Relaxed crystal structures

LaSnBi (Cmcm), relaxed in PBEsol:
{"group": "Cmcm", "cell": {"a": 4.626, "b": 17.516, "c": 4.45}, "sites": [["La", "4c", 0, 0.1021, 0.25], ["Sn", "4c", 0, 0.4454, 0.25], ["Bi", "4c", 0, 0.7486, 0.25]]}

CaBi2 (Cmcm), relaxed in r2SCAN+rVV10:
{"group": "Cmcm", "cell": {"a": 4.734, "b": 17.195, "c": 4.503}, "sites": [["Ca", "4c", 0, 0.1003, 0.25], ["Bi", "4c", 0, 0.4359, 0.25], ["Bi", "4c", 0, 0.7418, 0.25]]}

Sc2BiAs (P63/mmc), relaxed in r2SCAN+rVV10:
{"group": "P6_3/mmc", "cell": {"a": 4.015, "c": 13.451}, "sites": [["Sc", "4f", "1/3", "2/3", 0.6104], ["Bi", "2c", "1/3", "2/3", 0.25], ["As", "2a", 0, 0, 0]]}

Sc2BiAs (R-3m), relaxed in r2SCAN+rVV10:
{"group": "R-3m", "cell": {"a": 4.004, "c": 20.161}, "sites": [["As", "3a", 0, 0, 0], ["Bi", "3b", 0, 0, 0.5], ["Sc", "6c", 0, 0, 0.2592]]}

In2BiAs (I-42d), relaxed in r2SCAN+rVV10:
{"group": "I-42d", "cell": {"a": 6.406, "c": 12.705}, "sites": [["In", "8d", 0.2818, 0.25, 0.125], ["Bi", "4a", 0, 0, 0], ["As", "4b", 0, 0, 0.5]]}

SrBiSb (Cmcm), relaxed in r2SCAN+rVV10:
{"group": "Cmcm", "cell": {"a": 4.864, "b": 17.983, "c": 4.42}, "sites": [["Sr", "4c", 0, 0.1019, 0.25], ["Sb", "4c", 0, 0.4445, 0.25], ["Bi", "4c", 0, 0.7414, 0.25]]}

SrBiSb (P21/m), relaxed in r2SCAN+rVV10:
{"group": "P2_1/m", "cell": {"a": 4.909, "b": 4.429, "c": 9.421, "beta": 106.93}, "sites": [["Sr", "2e", 0.1108, 0.25, 0.203], ["Sb", "2e", 0.4414, 0.25, 0.8896], ["Bi", "2e", 0.774, 0.25, 0.4801]]}
